Relaxed point defects in Hf5SiGe3 (P63/mcm)

Each is one defect in a periodic cell, named by the atoms that it adds and removes. Nearby atoms may have rearranged, and its site needn't be the most stable one. Unless it was free, the lattice is the bulk crystal's, which may come from another functional.

One interstitial O atom (Ge6Hf10OSi2), relaxed in r2SCAN with the lattice free:
19
Lattice="-0.0415 0.0193 -5.6642 -4.1544 -7.1738 -0.0059 -4.1628 7.1786 -0.0547" pbc="T T T"
Si -4.169 -7.094 -5.658
Hf -4.166 -2.37 -5.676
Hf -4.201 2.351 -5.687
O -3.903 4.358 -5.464
Hf -5.299 -5.223 -4.273
Hf -1.183 -1.871 -4.283
Hf -6.094 0.032 -4.276
Ge -3.306 0.025 -4.284
Ge -2.551 -4.322 -4.228
Ge -6.574 -2.876 -4.014
Si -4.173 -7.14 -2.877
Hf -4.16 -2.334 -2.853
Hf -4.173 2.338 -2.833
Ge -1.766 -2.813 -1.623
Hf -7.186 1.941 -1.483
Hf -3.094 5.276 -1.482
Ge -5.75 -4.332 -1.446
Ge -5.055 -0.007 -1.437
Hf -2.214 -0.021 -1.433
